Relaxed structures from a DFT study of gaseous SiEtCl; name: chloro(ethyl)silicon

They can include metastable forms and fragments. An ion may have rearranged or come apart. Learned potentials proposed many of the starting structures.

The neutral form of SiEtCl (2 C, 1 Cl, 5 H and 1 Si atoms, singlet), relaxed in ωB97X-D3(BJ):
9
pbc="F F F"
Si 0.194 -1.838 -0.287
C -0.884 0.812 -0.184
C 0.368 -0.008 0.144
H -1.127 0.758 -1.249
H -1.756 0.443 0.364
H -0.757 1.867 0.072
H 0.625 0.06 1.21
H 1.249 0.375 -0.388
Cl 2.089 -2.469 0.319

The cation of SiEtCl (2 C, 1 Cl, 5 H and 1 Si atoms, charge +1, doublet), relaxed in ωB97X-D3(BJ):
9
pbc="F F F"
Si 0.298 0.818 1.683
C 0.191 -0.38 -0.874
C -0.515 -0.372 0.488
H 0.174 0.601 -1.348
H 1.223 -0.724 -0.799
H -0.347 -1.079 -1.52
H -0.552 -1.349 0.977
H -1.547 0.008 0.434
Cl 1.075 2.477 0.958

The anion of SiEtCl (2 C, 1 Cl, 5 H and 1 Si atoms, charge -1, doublet), relaxed in ωB97X-D3(BJ):
9
pbc="F F F"
Si -1.576 1.005 0.842
C 0.751 -0.64 0.089
C 0.099 0.732 -0.107
H 0.078 -1.429 -0.259
H 1.703 -0.744 -0.452
H 0.946 -0.827 1.151
H 0.777 1.523 0.248
H -0.062 0.915 -1.178
Cl -2.716 -0.534 -0.334
